Relaxed structures from a DFT study of these cases:
- (cyclopentadienyl)tris(dimethylamido)hafnium adsorbed on amorphous Si2N2O with 1.7 NH2, 3.4 OH and 3.4 NH per nm²
- the reaction O-H* + HfCp(NMe2)3 → O-Hf(C5H5)(NMe2)2* + HNMe2 (HfCp(NMe2)3 = (cyclopentadienyl)tris(dimethylamido)hafnium) on amorphous Si2N2O with 1.7 NH2, 3.4 OH and 3.4 NH per nm²
- the reaction N-H* + HfCp(NMe2)3 → N-Hf(C5H5)(NMe2)2* + HNMe2 (HfCp(NMe2)3 = (cyclopentadienyl)tris(dimethylamido)hafnium) on amorphous Si2N2O with 1.7 NH2, 3.4 OH and 3.4 NH per nm²
- the reaction O-H* + HfCp(NMe2)3 → O-Hf(NMe2)3* + CpH (HfCp(NMe2)3 = (cyclopentadienyl)tris(dimethylamido)hafnium) on amorphous Si2N2O with 1.7 NH2, 3.4 OH and 3.4 NH per nm²

They can include metastable forms and reference structures, such as a clean host or a free molecule. Learned potentials proposed many of the starting structures, and made any amorphous part.

A slab (C9H40HfN40O18Si35), relaxed in r2SCAN+rVV10 with the first 43 atoms held:
143
Lattice="10.922 0 0 0.0679 10.7905 0 0 0 35" pbc="T T F"
H 0.708 9.594 6
H 10.115 7.177 6.79
N 0.896 10.101 6.853
H 7.608 5.787 6.981
H 4.85 7.588 7.139
H 3.106 3.447 7.18
H 0.412 4.178 7.15
H 6.426 8.573 7.28
H 3.903 5.499 7.486
H 7.761 3.693 7.649
O 9.733 1.228 7.785
H 4.053 0.94 7.923
N 7.094 8.241 7.956
Si 10.594 10.637 7.956
N 2.712 3.195 8.079
Si 4.576 6.609 8.206
Si 7.427 6.565 8.23
Si 10.137 7.73 8.165
N 9.49 9.339 8.226
N 7.232 0.273 8.261
Si 1.631 9.395 8.302
H 3.095 9.39 8.338
N 7.762 3.068 8.437
Si 1.142 3.917 8.402
H 6.286 0.528 8.525
Si 8.35 1.5 8.583
N 0.922 7.84 8.628
Si 3.59 1.934 8.909
Si 7.85 9.495 8.861
N 6.018 6.035 9.082
N 8.939 6.819 9.06
N 0.775 10.541 9.269
N 3.588 7.161 9.469
O 0.424 2.97 9.571
N 1.164 5.246 9.554
Si 1.85 6.815 9.665
O 4.874 2.335 9.835
O 2.588 1.441 10.069
Si 8.107 3.356 10.133
N 8.503 1.684 10.305
N 9.365 4.446 10.44
Si 9.002 6.091 10.548
Si 0.161 4.258 10.594
Si 1.458 0.44 10.607
N 7.652 9.654 10.613
Si 6.162 5.466 10.729
N 6.686 3.829 10.953
Si 3.836 7.179 11.187
Si 7.764 0.534 11.252
Si 5.567 2.566 11.289
O 10.338 6.609 11.288
N 2.104 7.256 11.347
O 2.449 10.035 11.268
N 7.522 6.308 11.391
O 4.796 5.893 11.499
N 0.434 1.041 11.887
N 6.263 1.105 11.957
O 4.396 8.379 12.135
Si 1.807 8.781 12.065
N 0.135 9.108 12.081
O 4.601 3.368 12.301
N 0.429 4.018 12.32
Si 7.955 9.208 12.329
N 8.798 10.727 12.534
Si 10.419 7.639 12.552
Si 10.464 10.616 12.678
Si 0.842 2.418 12.865
Si 7.995 6.4 13.039
N 8.821 7.908 12.977
N 2.458 2.233 13.331
N 6.636 9.344 13.434
Si 5.931 0.197 13.457
Si 3.689 3.375 13.609
N 8.985 5.138 13.739
Si 10.745 5.07 13.698
N 0.367 6.738 13.698
N 2.319 8.68 13.713
Si 3.996 8.986 13.652
N 4.317 10.693 13.761
O 3.177 4.819 14.12
O 10.911 2.156 14.264
N 6.884 6.452 14.317
O 10.723 10.482 14.309
Si 3.256 1.138 14.422
O 6.615 1.058 14.67
Si 6.45 8.102 14.724
Si 1.382 7.672 14.761
N 4.376 2.43 14.885
N 4.774 8.214 14.948
O 6.785 3.774 15.023
Si 7.77 5.079 15.04
Si 0.339 0.887 15.23
N 0.593 4.581 15.16
Si 6.02 2.383 15.425
H 4.241 7.458 15.372
H 10.831 9.147 15.44
N 2.02 0.683 15.523
H 0.325 3.68 15.526
Si 2.237 5.008 15.471
N 2.339 6.679 15.785
O 0.493 8.497 15.862
O 7.315 8.525 16.051
H 2.288 10.755 16.21
H 9.49 5.526 16.357
H 7.875 7.816 16.39
H 3.383 3.423 16.512
N 8.504 5.335 16.544
H 9.541 0.887 16.628
O 10.5 0.973 16.658
O 2.782 4.151 16.738
H 2.227 6.932 16.76
N 6.163 2.191 17.096
H 5.098 6.431 17.09
H 5.997 1.294 17.522
H 5.834 4.885 17.535
H 10.558 7.415 17.603
H 6.703 2.81 17.696
C 5.424 5.82 17.943
H 9.51 2.907 18.455
H 4.532 5.532 18.514
C 10.192 7.036 18.548
H 5.583 8.441 18.498
Hf 8.146 5.546 18.592
H 0.321 5.079 18.765
N 6.399 6.521 18.769
H 8.343 1.665 18.905
C 8.754 2.644 19.2
C 10.552 5.811 19.163
H 8.777 8.627 19.173
N 7.713 3.653 19.273
C 5.847 7.741 19.304
C 9.255 7.682 19.382
H 4.934 7.541 19.883
H 6.209 2.353 19.992
H 6.563 8.231 19.962
H 9.264 2.502 20.165
C 6.7 3.304 20.248
H 5.93 4.075 20.293
C 9.845 5.709 20.388
C 9.036 6.862 20.518
H 9.901 4.888 21.088
H 7.126 3.186 21.256
H 8.361 7.071 21.335

A slab (H24N38O18Si35), relaxed in r2SCAN+rVV10 with the first 43 atoms held:
115
Lattice="10.922 0 0 0.0679 10.7905 0 0 0 35" pbc="T T F"
H 0.708 9.594 6
H 10.115 7.177 6.79
N 0.896 10.101 6.853
H 7.608 5.787 6.981
H 4.85 7.588 7.139
H 3.106 3.447 7.18
H 0.412 4.178 7.15
H 6.426 8.573 7.28
H 3.903 5.499 7.486
H 7.761 3.693 7.649
O 9.733 1.228 7.785
H 4.053 0.94 7.923
N 7.094 8.241 7.956
Si 10.594 10.637 7.956
N 2.712 3.195 8.079
Si 4.576 6.609 8.206
Si 7.427 6.565 8.23
Si 10.137 7.73 8.165
N 9.49 9.339 8.226
N 7.232 0.273 8.261
Si 1.631 9.395 8.302
H 3.095 9.39 8.338
N 7.762 3.068 8.436
Si 1.142 3.917 8.402
H 6.286 0.528 8.525
Si 8.35 1.5 8.583
N 0.922 7.84 8.628
Si 3.59 1.934 8.909
Si 7.85 9.495 8.861
N 6.018 6.035 9.082
N 8.939 6.819 9.06
N 0.775 10.541 9.269
N 3.588 7.161 9.469
O 0.424 2.97 9.571
N 1.164 5.246 9.554
Si 1.85 6.815 9.665
O 4.874 2.335 9.835
O 2.588 1.441 10.069
Si 8.107 3.356 10.133
N 8.503 1.684 10.304
N 9.365 4.446 10.44
Si 9.002 6.091 10.548
Si 0.161 4.258 10.594
Si 1.458 0.439 10.609
N 7.653 9.661 10.61
Si 6.164 5.467 10.729
N 6.687 3.829 10.953
Si 3.831 7.171 11.188
Si 7.767 0.538 11.257
Si 5.567 2.568 11.288
O 10.335 6.609 11.292
N 2.1 7.253 11.347
O 2.449 10.032 11.268
N 7.524 6.309 11.392
O 4.796 5.888 11.497
N 0.434 1.04 11.889
N 6.268 1.113 11.973
O 4.386 8.366 12.143
Si 1.804 8.778 12.067
N 0.134 9.108 12.075
O 4.592 3.363 12.291
N 0.419 4.022 12.322
Si 7.958 9.208 12.316
N 8.797 10.727 12.538
Si 10.423 7.64 12.555
Si 10.465 10.613 12.683
Si 0.831 2.422 12.867
Si 8.008 6.412 13.035
N 8.824 7.916 12.974
N 2.45 2.236 13.332
Si 5.913 0.172 13.443
N 6.624 9.33 13.402
Si 3.685 3.373 13.601
Si 10.742 5.074 13.719
N 0.362 6.743 13.708
N 2.305 8.676 13.719
Si 3.979 8.973 13.657
N 4.3 10.681 13.741
N 8.981 5.155 13.764
O 3.198 4.822 14.11
O 10.9 2.147 14.261
N 6.867 6.455 14.291
O 10.716 10.47 14.313
Si 3.245 1.127 14.407
O 6.587 0.962 14.724
Si 6.44 8.096 14.693
O 6.817 3.683 14.798
Si 1.374 7.67 14.781
N 4.383 2.412 14.87
Si 7.683 5.054 14.982
N 4.773 8.218 14.955
N 0.625 4.564 15.144
Si 0.335 0.879 15.227
Si 6.037 2.366 15.359
H 4.246 7.475 15.41
N 2.018 0.667 15.512
Si 2.258 5.01 15.465
H 10.782 9.084 15.534
H 0.343 3.689 15.556
N 2.357 6.679 15.783
O 0.518 8.484 15.91
O 7.389 8.466 15.979
H 7.403 9.398 16.213
H 2.279 10.709 16.17
H 3.381 3.395 16.455
N 8.041 5.244 16.624
H 9.552 1.037 16.652
O 10.513 0.993 16.661
O 2.825 4.145 16.716
H 2.206 6.91 16.759
H 8.432 6.13 16.912
N 6.367 2.313 17.033
H 8.455 4.48 17.138
H 6.325 3.188 17.538
H 5.981 1.571 17.597

A slab (C6H41HfN41O18Si35), relaxed in r2SCAN+rVV10 with the first 43 atoms held:
142
Lattice="10.922 0 0 0.0679 10.7905 0 0 0 35" pbc="T T F"
H 0.708 9.594 6
H 10.115 7.177 6.79
N 0.896 10.101 6.853
H 7.608 5.787 6.981
H 4.85 7.588 7.139
H 3.106 3.447 7.18
H 0.412 4.178 7.15
H 6.426 8.573 7.28
H 3.903 5.499 7.486
H 7.761 3.693 7.649
O 9.733 1.228 7.785
H 4.053 0.94 7.923
N 7.094 8.241 7.956
Si 10.594 10.637 7.956
N 2.712 3.195 8.079
Si 4.576 6.609 8.206
Si 7.427 6.565 8.23
Si 10.137 7.73 8.165
N 9.49 9.339 8.226
N 7.232 0.273 8.261
Si 1.631 9.395 8.302
H 3.095 9.39 8.338
N 7.762 3.068 8.436
Si 1.142 3.917 8.402
H 6.286 0.528 8.525
Si 8.35 1.5 8.583
N 0.922 7.84 8.628
Si 3.59 1.934 8.909
Si 7.85 9.495 8.861
N 6.018 6.035 9.082
N 8.939 6.819 9.06
N 0.775 10.541 9.269
N 3.588 7.161 9.469
O 0.424 2.97 9.571
N 1.164 5.246 9.554
Si 1.85 6.815 9.665
O 4.874 2.335 9.835
O 2.588 1.441 10.069
Si 8.107 3.356 10.133
N 8.503 1.684 10.304
N 9.365 4.446 10.44
Si 9.002 6.091 10.548
Si 0.161 4.258 10.594
Si 1.459 0.438 10.61
N 7.65 9.659 10.607
Si 6.164 5.467 10.729
N 6.688 3.83 10.951
Si 3.832 7.169 11.188
Si 7.767 0.538 11.254
Si 5.568 2.571 11.287
O 10.336 6.605 11.294
N 2.101 7.25 11.348
O 2.45 10.03 11.271
N 7.523 6.311 11.392
O 4.795 5.884 11.496
N 0.433 1.036 11.889
N 6.27 1.116 11.968
O 4.39 8.36 12.145
Si 1.806 8.775 12.068
N 0.137 9.103 12.075
O 4.598 3.369 12.294
N 0.408 4.018 12.326
Si 7.96 9.208 12.31
N 8.797 10.725 12.53
Si 10.424 7.637 12.556
Si 10.464 10.609 12.682
Si 0.825 2.417 12.871
Si 8.002 6.418 13.037
N 8.825 7.918 12.972
N 2.451 2.24 13.314
Si 5.917 0.178 13.436
N 6.627 9.336 13.396
Si 3.682 3.376 13.597
Si 10.728 5.07 13.72
N 0.357 6.737 13.713
N 2.313 8.663 13.72
Si 3.985 8.972 13.658
N 4.306 10.68 13.723
N 8.968 5.158 13.769
O 3.184 4.82 14.117
O 10.899 2.138 14.267
N 6.862 6.47 14.294
O 10.705 10.457 14.309
Si 3.245 1.123 14.383
O 6.586 0.972 14.715
Si 6.45 8.117 14.695
O 6.775 3.704 14.802
Si 1.378 7.661 14.78
N 4.372 2.414 14.869
Si 7.664 5.06 14.983
N 4.78 8.228 14.964
Si 0.32 0.864 15.234
N 0.601 4.558 15.154
Si 6.029 2.365 15.36
H 4.264 7.469 15.405
N 2.021 0.637 15.458
H 0.323 3.667 15.533
Si 2.236 4.994 15.466
H 10.825 9.119 15.473
N 2.342 6.662 15.796
O 0.514 8.496 15.898
O 7.408 8.527 15.964
H 7.621 9.464 16.015
H 2.279 10.678 16.116
H 3.391 3.382 16.395
N 8.023 5.23 16.625
O 10.527 0.931 16.657
O 2.801 4.094 16.703
H 2.189 6.901 16.77
H 8.525 6.053 16.926
N 6.348 2.295 17.035
H 8.29 4.413 17.153
H 6.155 1.443 17.54
H 3.839 0.234 17.649
H 6.125 3.1 17.602
H 10.197 8.931 17.989
H 3.015 8.799 18.144
H 2.946 1.667 18.176
H 10.332 4.233 18.402
C 3.208 0.641 18.457
H 9.272 2.812 18.503
H 8.506 9.015 18.492
Hf 0.197 0.725 18.551
N 2.089 10.623 18.669
C 9.541 9.095 18.853
C 10.032 3.392 19.047
C 2.424 9.245 18.96
H 1.519 8.648 19.09
H 3.831 0.688 19.364
N 0.243 2.554 19.394
H 1.685 4.096 19.471
N 9.8 10.383 19.476
H 9.715 8.265 19.555
H 9.544 3.808 19.941
H 3.022 9.158 19.878
C 1.277 3.286 20.091
H 7.854 10.634 20.259
H 2.099 2.621 20.361
C 8.908 10.654 20.578
H 9.049 0.846 21.005
H 0.89 3.732 21.019
H 9.017 9.908 21.378

A slab (C6H41HfN41O18Si35), relaxed in r2SCAN+rVV10 with the first 43 atoms held:
142
Lattice="10.922 0 0 0.0679 10.7905 0 0 0 35" pbc="T T F"
H 0.708 9.594 6
H 10.115 7.177 6.79
N 0.896 10.101 6.853
H 7.608 5.787 6.981
H 4.85 7.588 7.139
H 3.106 3.447 7.18
H 0.412 4.178 7.15
H 6.426 8.573 7.28
H 3.903 5.499 7.486
H 7.761 3.693 7.649
O 9.733 1.228 7.785
H 4.053 0.94 7.923
N 7.094 8.241 7.956
Si 10.594 10.637 7.956
N 2.712 3.195 8.079
Si 4.576 6.609 8.206
Si 7.427 6.565 8.23
Si 10.137 7.73 8.165
N 9.49 9.339 8.226
N 7.232 0.273 8.261
Si 1.631 9.395 8.302
H 3.095 9.39 8.338
N 7.762 3.068 8.436
Si 1.142 3.917 8.402
H 6.286 0.528 8.525
Si 8.35 1.5 8.583
N 0.922 7.84 8.628
Si 3.59 1.934 8.909
Si 7.85 9.495 8.861
N 6.018 6.035 9.082
N 8.939 6.819 9.06
N 0.775 10.541 9.269
N 3.588 7.161 9.469
O 0.424 2.97 9.571
N 1.164 5.246 9.554
Si 1.85 6.815 9.665
O 4.874 2.335 9.835
O 2.588 1.441 10.069
Si 8.107 3.356 10.133
N 8.503 1.684 10.304
N 9.365 4.446 10.44
Si 9.002 6.091 10.548
Si 0.161 4.258 10.594
Si 1.459 0.438 10.61
N 7.65 9.659 10.607
Si 6.164 5.467 10.729
N 6.688 3.83 10.951
Si 3.832 7.169 11.188
Si 7.767 0.538 11.254
Si 5.568 2.571 11.287
O 10.336 6.605 11.294
N 2.101 7.25 11.348
O 2.45 10.03 11.271
N 7.523 6.311 11.392
O 4.795 5.884 11.496
N 0.432 1.036 11.889
N 6.27 1.116 11.968
O 4.39 8.36 12.145
Si 1.806 8.775 12.068
N 0.136 9.103 12.075
O 4.598 3.37 12.293
N 0.408 4.018 12.326
Si 7.959 9.208 12.31
N 8.797 10.725 12.531
Si 10.423 7.637 12.556
Si 10.464 10.609 12.681
Si 0.826 2.417 12.871
Si 8.001 6.417 13.037
N 8.824 7.917 12.973
N 2.451 2.241 13.314
Si 5.917 0.178 13.436
N 6.627 9.336 13.396
Si 3.682 3.376 13.596
Si 10.727 5.07 13.72
N 0.357 6.738 13.713
N 2.312 8.663 13.72
Si 3.985 8.972 13.658
N 4.306 10.68 13.722
N 8.968 5.158 13.769
O 3.184 4.82 14.116
O 10.9 2.138 14.267
N 6.861 6.469 14.293
O 10.705 10.456 14.309
Si 3.246 1.123 14.383
O 6.585 0.971 14.716
Si 6.45 8.117 14.694
O 6.777 3.702 14.803
Si 1.377 7.661 14.781
N 4.373 2.414 14.868
Si 7.663 5.06 14.983
N 4.779 8.228 14.964
Si 0.321 0.863 15.233
N 0.601 4.558 15.154
Si 6.029 2.364 15.361
H 4.264 7.47 15.405
N 2.021 0.636 15.457
H 0.325 3.665 15.53
Si 2.236 4.994 15.466
H 10.822 9.118 15.475
N 2.341 6.662 15.796
O 0.513 8.495 15.899
O 7.408 8.523 15.963
H 7.62 9.461 16.017
H 2.28 10.673 16.11
H 3.393 3.383 16.395
N 8.019 5.238 16.626
O 10.528 0.93 16.656
O 2.8 4.093 16.702
H 2.186 6.899 16.77
H 8.507 6.072 16.921
N 6.345 2.299 17.036
H 8.311 4.428 17.152
H 6.132 1.457 17.55
H 6.145 3.115 17.595
H 3.837 0.2 17.65
H 10.182 8.941 18.001
H 2.955 1.644 18.165
H 2.995 8.776 18.164
H 10.358 4.235 18.362
C 3.21 0.618 18.455
Hf 0.199 0.727 18.55
H 9.288 2.822 18.481
H 8.489 9.044 18.491
N 2.084 10.612 18.674
C 9.521 9.117 18.859
C 10.051 3.405 19.017
C 2.409 9.234 18.976
H 1.5 8.645 19.113
H 3.834 0.669 19.36
N 0.256 2.563 19.376
H 1.709 4.097 19.429
N 9.788 10.405 19.477
H 9.682 8.289 19.566
H 9.565 3.835 19.905
H 3.008 9.149 19.894
C 1.296 3.298 20.062
H 7.837 10.684 20.238
H 2.114 2.632 20.34
C 8.887 10.694 20.568
H 9.035 0.887 20.989
H 0.914 3.76 20.983
H 8.979 9.953 21.374

A slab (C11H47HfN41O18Si35), relaxed in r2SCAN+rVV10 with the first 43 atoms held:
153
Lattice="10.922 0 0 0.0679 10.7905 0 0 0 35" pbc="T T F"
H 0.708 9.594 6
H 10.115 7.177 6.79
N 0.896 10.101 6.853
H 7.609 5.787 6.981
H 4.85 7.588 7.139
H 3.106 3.447 7.18
H 0.412 4.178 7.151
H 6.426 8.573 7.28
H 3.903 5.499 7.486
H 7.761 3.693 7.649
O 9.733 1.228 7.785
H 4.053 0.94 7.923
N 7.094 8.241 7.956
Si 10.594 10.637 7.956
N 2.712 3.195 8.079
Si 4.576 6.609 8.206
Si 7.427 6.565 8.23
Si 10.137 7.73 8.165
N 9.49 9.339 8.226
N 7.232 0.273 8.261
Si 1.631 9.395 8.302
H 3.095 9.39 8.338
N 7.762 3.069 8.436
Si 1.142 3.917 8.402
H 6.286 0.528 8.525
Si 8.35 1.501 8.583
N 0.922 7.84 8.628
Si 3.59 1.934 8.909
Si 7.85 9.495 8.861
N 6.018 6.035 9.082
N 8.939 6.819 9.06
N 0.775 10.541 9.269
N 3.588 7.161 9.469
O 0.424 2.97 9.571
N 1.164 5.246 9.554
Si 1.85 6.815 9.665
O 4.874 2.335 9.835
O 2.588 1.441 10.069
Si 8.107 3.356 10.133
N 8.503 1.684 10.305
N 9.365 4.446 10.44
Si 9.002 6.091 10.548
Si 0.161 4.258 10.594
Si 1.457 0.441 10.607
N 7.652 9.655 10.614
Si 6.162 5.466 10.73
N 6.686 3.828 10.953
Si 3.834 7.179 11.187
Si 7.765 0.534 11.252
Si 5.571 2.561 11.287
O 10.336 6.603 11.294
N 2.103 7.257 11.347
O 2.45 10.036 11.265
N 7.523 6.308 11.391
O 4.795 5.892 11.498
N 0.429 1.04 11.885
N 6.267 1.104 11.963
O 4.39 8.382 12.132
Si 1.803 8.784 12.062
N 0.131 9.108 12.065
O 4.601 3.351 12.299
N 0.42 4.018 12.323
Si 7.957 9.213 12.329
N 8.797 10.731 12.534
Si 10.422 7.642 12.551
Si 10.462 10.611 12.677
Si 0.831 2.415 12.866
Si 7.998 6.415 13.037
N 8.824 7.915 12.974
N 2.449 2.222 13.326
N 6.64 9.346 13.437
Si 5.934 0.193 13.461
Si 3.681 3.361 13.597
Si 3.984 8.989 13.649
Si 10.744 5.078 13.706
N 0.364 6.748 13.707
N 2.305 8.698 13.713
N 8.982 5.157 13.765
N 4.319 10.694 13.76
O 3.186 4.81 14.091
O 10.904 2.142 14.265
N 6.871 6.457 14.297
O 10.714 10.461 14.306
Si 3.242 1.126 14.422
O 6.616 1.05 14.684
Si 6.441 8.104 14.718
Si 1.379 7.686 14.775
N 4.348 2.429 14.9
O 6.716 3.763 14.902
N 4.764 8.207 14.933
Si 7.706 5.055 14.994
N 0.616 4.571 15.144
Si 0.329 0.864 15.225
H 4.235 7.434 15.332
Si 5.998 2.379 15.399
Si 2.252 5.023 15.437
N 2.009 0.66 15.511
H 0.352 3.667 15.501
H 10.769 9.075 15.55
N 2.368 6.68 15.738
O 0.51 8.474 15.916
O 7.322 8.532 16.029
H 2.282 10.742 16.208
H 3.381 3.405 16.444
H 7.683 7.79 16.527
N 8.264 5.231 16.585
H 9.563 0.909 16.682
O 10.523 0.974 16.667
O 2.821 4.159 16.708
H 2.432 6.915 16.723
H 9.218 5.517 16.754
H 5.206 6.258 16.894
N 6.255 2.202 17.075
H 7.964 4.565 17.283
H 6.355 1.251 17.405
H 0.454 6.147 17.597
H 3.836 8.247 17.617
H 5.659 2.711 17.718
H 0.297 3.46 17.845
H 3.675 1.161 17.998
H 2.157 2.065 17.966
C 5.135 6.003 17.964
H 5.34 4.931 18.053
C 0.498 5.581 18.518
N 3.839 6.328 18.527
H 5.951 6.538 18.476
C 2.97 1.746 18.615
C 0.412 4.174 18.647
C 3.653 7.763 18.591
H 2.64 8.013 18.914
N 3.631 2.871 19.253
H 4.353 8.237 19.298
H 2.552 1.046 19.358
Hf 2.798 4.785 19.412
H 5.337 1.673 19.634
C 0.644 6.128 19.813
C 0.507 3.854 20.021
H 0.735 7.176 20.055
C 4.649 2.357 20.156
H 0.482 2.858 20.439
H 5.236 3.168 20.587
C 0.65 5.062 20.741
H 4.944 6.702 20.764
H 4.213 1.773 20.983
N 3.675 5.1 21.231
C 4.639 6.104 21.62
H 0.755 5.159 21.81
H 2.63 3.487 22.098
H 5.541 5.642 22.051
C 3.314 4.292 22.377
H 4.236 6.784 22.389
H 4.201 3.822 22.827
H 2.831 4.889 23.167
